Relaxed surfaces of TmZnIn (P63mc)

Miller indices refer to the conventional cell with roughly a = 4.6 Å, c = 7.1 Å. A slab's termination, or an adsorbate's site, needn't be the most stable one. Unless it was free, the lattice is the bulk crystal's, which may come from another functional.

A (10-12) slab (6 In, 6 Tm and 6 Zn atoms), relaxed in RPBE with the first 6 atoms held:
18
Lattice="4.6833 0 0 0 10.9062 0 0 0 22.0738" pbc="T T F"
Zn 0 9.044 10.361
In 2.342 3.993 10.809
Tm 2.342 0.643 11.126
Tm 0 6.096 11.126
Zn 0 2.585 11.265
In 2.342 8.441 11.713
In 0 7.116 7.906
Zn 2.342 1.909 8.175
Tm 2.342 9.166 8.438
Tm 0 3.8 8.481
In 0 0.563 8.831
Zn 2.342 6.048 8.932
Zn 2.342 6.08 13.232
In 0 0.826 13.529
Tm 2.342 2.976 13.797
Tm 0 8.451 13.799
Zn 2.342 10.382 14.002
In 0 5.041 14.292

A (10-12) slab (6 In, 6 Tm and 6 Zn atoms), relaxed in RPBE with the first 8 atoms held:
18
Lattice="4.6833 0 0 0 10.9062 0 0 0 22.0738" pbc="T T F"
In 0 7.116 6.656
Zn 2.342 1.909 6.925
Tm 0 3.8 7.231
Tm 2.342 9.166 7.188
In 0 0.563 7.581
Zn 2.342 6.048 7.682
Zn 0 9.044 9.111
In 2.342 3.993 9.559
Tm 2.342 0.585 9.874
Tm 0 6.088 9.865
Zn 0 2.621 10.113
In 2.342 8.301 10.348
Zn 2.342 6.033 11.975
In 0 0.783 12.287
Tm 2.342 2.937 12.546
Tm 0 8.421 12.486
Zn 2.342 10.316 12.713
In 0 5.013 13.03

A (10-12) slab (6 In, 6 Tm and 6 Zn atoms), relaxed in RPBE with the first 10 atoms held:
18
Lattice="4.6833 0 0 0 10.9062 0 0 0 22.0738" pbc="T T F"
In 0 5.041 6.531
Zn 2.342 10.382 6.822
Tm 2.342 2.976 7.026
Tm 0 8.451 7.025
In 0 0.826 7.295
Zn 2.342 6.08 7.592
In 2.342 8.441 9.111
Zn 0 2.585 9.559
Tm 2.342 0.643 9.697
Tm 0 6.096 9.697
In 2.342 3.964 10.036
Zn 0 9.269 10.299
Zn 2.342 6.101 11.838
In 0 0.602 12.015
Tm 2.342 9.2 12.337
Tm 0 3.832 12.352
Zn 2.342 1.945 12.643
In 0 7.166 12.863

A (10-12) slab with H added as an adsorbate (1 H, 12 In, 12 Tm and 12 Zn atoms), relaxed in RPBE with the first 16 atoms held:
37
Lattice="9.3665 0 0 0 10.9062 0 0 0 22.0738" pbc="T T F"
In 0 7.116 6.656
In 4.683 7.116 6.656
Zn 2.342 1.909 6.925
Zn 7.025 1.909 6.925
Tm 0 3.8 7.231
Tm 4.683 3.8 7.231
Tm 2.342 9.166 7.188
Tm 7.025 9.166 7.188
In 0 0.563 7.581
In 4.683 0.563 7.581
Zn 2.342 6.048 7.682
Zn 7.025 6.048 7.682
Zn 0 9.044 9.111
Zn 4.683 9.044 9.111
In 2.342 3.993 9.559
In 7.025 3.993 9.559
Tm 2.342 0.587 9.861
Tm 7.025 0.604 9.863
Tm 4.692 6.099 9.876
Tm 9.358 6.099 9.876
Zn 0.008 2.611 10.12
Zn 4.675 2.611 10.12
In 2.342 8.329 10.3
In 7.025 8.336 10.417
Zn 2.342 6.022 11.917
Zn 7.025 6.065 11.993
In 4.729 0.819 12.334
In 9.321 0.819 12.334
Tm 0.146 8.447 12.521
Tm 4.537 8.447 12.521
Tm 2.342 2.962 12.554
Tm 7.025 2.986 12.559
Zn 2.342 10.469 12.612
Zn 7.025 10.251 12.705
In 0.007 5.047 13.048
In 4.676 5.047 13.048
H 2.342 9.018 13.563

A (10-12) slab with H added as an adsorbate (1 H, 12 In, 12 Tm and 12 Zn atoms), relaxed in RPBE with the first 20 atoms held:
37
Lattice="9.3665 0 0 0 10.9062 0 0 0 22.0738" pbc="T T F"
In 0 5.041 6.531
In 4.683 5.041 6.531
Zn 2.342 10.382 6.822
Zn 7.025 10.382 6.822
Tm 2.342 2.976 7.026
Tm 7.025 2.976 7.026
Tm 0 8.451 7.025
Tm 4.683 8.451 7.025
In 0 0.826 7.295
In 4.683 0.826 7.295
Zn 2.342 6.08 7.592
Zn 7.025 6.08 7.592
In 2.342 8.441 9.111
In 7.025 8.441 9.111
Zn 0 2.585 9.559
Zn 4.683 2.585 9.559
Tm 2.342 0.643 9.697
Tm 7.025 0.643 9.697
Tm 0 6.096 9.697
Tm 4.683 6.096 9.697
In 2.342 3.966 9.97
In 7.025 3.953 10.079
Zn 0.004 9.271 10.307
Zn 4.68 9.271 10.307
Zn 2.342 6.163 11.744
Zn 7.025 6.037 11.892
In 4.78 0.605 12.03
In 9.27 0.605 12.03
Tm 7.025 9.14 12.332
Tm 0.18 3.808 12.363
Tm 4.503 3.808 12.363
Tm 2.342 9.202 12.358
Zn 2.342 1.599 12.585
Zn 7.025 2.129 12.69
In 0.01 7.141 12.876
In 4.673 7.141 12.876
H 2.342 3.211 13.257

A (10-12) slab with H added as an adsorbate (1 H, 12 In, 12 Tm and 12 Zn atoms), relaxed in RPBE with the first 16 atoms held:
37
Lattice="9.3665 0 0 0 10.9062 0 0 0 22.0738" pbc="T T F"
In 0 7.116 6.656
In 4.683 7.116 6.656
Zn 2.342 1.909 6.925
Zn 7.025 1.909 6.925
Tm 0 3.8 7.231
Tm 4.683 3.8 7.231
Tm 2.342 9.166 7.188
Tm 7.025 9.166 7.188
In 0 0.563 7.581
In 4.683 0.563 7.581
Zn 2.342 6.048 7.682
Zn 7.025 6.048 7.682
Zn 0 9.044 9.111
Zn 4.683 9.044 9.111
In 2.342 3.993 9.559
In 7.025 3.993 9.559
Tm 4.684 6.094 9.833
Tm 2.363 0.592 9.867
Tm 7.004 0.592 9.868
Tm 0 6.07 9.908
Zn 0 2.578 10.059
Zn 4.684 2.644 10.107
In 2.326 8.308 10.371
In 7.042 8.308 10.372
Zn 2.356 5.988 11.899
Zn 7.014 5.991 11.903
In 0.001 0.773 12.299
In 4.686 0.85 12.322
Tm 2.245 2.985 12.535
Tm 7.125 2.987 12.536
Tm 4.684 8.411 12.48
Tm 0.003 8.363 12.623
Zn 2.358 10.346 12.697
Zn 7.012 10.343 12.698
In 4.684 4.971 13.019
In 0.003 5.201 13.278
H 0.019 6.92 14.21

A (10-12) slab with N added as an adsorbate (12 In, 1 N, 12 Tm and 12 Zn atoms), relaxed in RPBE with the first 20 atoms held:
37
Lattice="9.3665 0 0 0 10.9062 0 0 0 22.0738" pbc="T T F"
In 0 5.041 6.531
In 4.683 5.041 6.531
Zn 2.342 10.382 6.822
Zn 7.025 10.382 6.822
Tm 2.342 2.976 7.026
Tm 7.025 2.976 7.026
Tm 0 8.451 7.025
Tm 4.683 8.451 7.025
In 0 0.826 7.295
In 4.683 0.826 7.295
Zn 2.342 6.08 7.592
Zn 7.025 6.08 7.592
In 2.342 8.441 9.111
In 7.025 8.441 9.111
Zn 0 2.585 9.559
Zn 4.683 2.585 9.559
Tm 2.342 0.643 9.697
Tm 7.025 0.643 9.697
Tm 0 6.096 9.697
Tm 4.683 6.096 9.697
In 2.342 4.039 9.874
In 7.025 3.956 10.114
Zn 0.004 9.218 10.308
Zn 4.679 9.218 10.308
Zn 2.342 6.245 11.699
Zn 7.025 6.121 11.851
In 4.768 0.558 11.971
In 9.282 0.558 11.971
Tm 7.025 9.173 12.349
Tm 2.342 9.238 12.369
Tm 0.404 3.79 12.487
Tm 4.28 3.79 12.487
Zn 7.025 2.099 12.63
Zn 2.342 1.414 12.829
In 0.014 7.204 12.849
In 4.669 7.204 12.849
N 2.342 3.34 13.154

A (10-12) slab with N added as an adsorbate (12 In, 1 N, 12 Tm and 12 Zn atoms), relaxed in RPBE with the first 16 atoms held:
37
Lattice="9.3665 0 0 0 10.9062 0 0 0 22.0738" pbc="T T F"
In 0 7.116 6.656
In 4.683 7.116 6.656
Zn 2.342 1.909 6.925
Zn 7.025 1.909 6.925
Tm 0 3.8 7.231
Tm 4.683 3.8 7.231
Tm 2.342 9.166 7.188
Tm 7.025 9.166 7.188
In 0 0.563 7.581
In 4.683 0.563 7.581
Zn 2.342 6.048 7.682
Zn 7.025 6.048 7.682
Zn 0 9.044 9.111
Zn 4.683 9.044 9.111
In 2.342 3.993 9.559
In 7.025 3.993 9.559
Tm 2.342 0.536 9.893
Tm 7.025 0.579 9.873
Tm 4.732 6.07 9.88
Tm 9.318 6.07 9.88
Zn 0.011 2.616 10.082
Zn 4.672 2.616 10.082
In 2.342 8.084 10.058
In 7.025 8.303 10.452
Zn 2.342 5.933 11.878
Zn 7.025 6.018 11.999
In 4.763 0.863 12.299
In 9.287 0.863 12.299
Tm 2.342 2.941 12.531
Tm 7.025 3.007 12.561
Tm 0.421 8.47 12.588
Tm 4.262 8.47 12.588
Zn 7.025 10.255 12.664
In 0.014 5.003 13.039
In 4.669 5.003 13.039
Zn 2.342 10.837 13.037
N 2.342 8.901 13.3

A (10-12) slab (12 In, 12 Tm and 12 Zn atoms), relaxed in RPBE with the first 20 atoms held:
36
Lattice="9.3665 0 0 0 10.9062 0 0 0 22.0738" pbc="T T F"
In 0 5.041 6.531
In 4.683 5.041 6.531
Zn 2.342 10.382 6.822
Zn 7.025 10.382 6.822
Tm 2.342 2.976 7.026
Tm 7.025 2.976 7.026
Tm 0 8.451 7.025
Tm 4.683 8.451 7.025
In 0 0.826 7.295
In 4.683 0.826 7.295
Zn 2.342 6.08 7.592
Zn 7.025 6.08 7.592
In 2.342 8.441 9.111
In 7.025 8.441 9.111
Zn 0 2.585 9.559
Zn 4.683 2.585 9.559
Tm 2.342 0.643 9.697
Tm 7.025 0.643 9.697
Tm 0 6.096 9.697
Tm 4.683 6.096 9.697
In 2.342 3.962 10.038
In 7.025 3.962 10.037
Zn 0 9.258 10.309
Zn 4.684 9.258 10.309
Zn 2.342 6.104 11.829
Zn 7.025 6.106 11.828
In 4.686 0.602 12.013
In 9.364 0.602 12.013
Tm 2.342 9.201 12.345
Tm 7.025 9.208 12.34
Tm 0.009 3.831 12.357
Tm 4.674 3.831 12.357
Zn 2.342 1.936 12.649
Zn 7.025 1.952 12.662
In 4.688 7.163 12.875
In 9.362 7.163 12.875
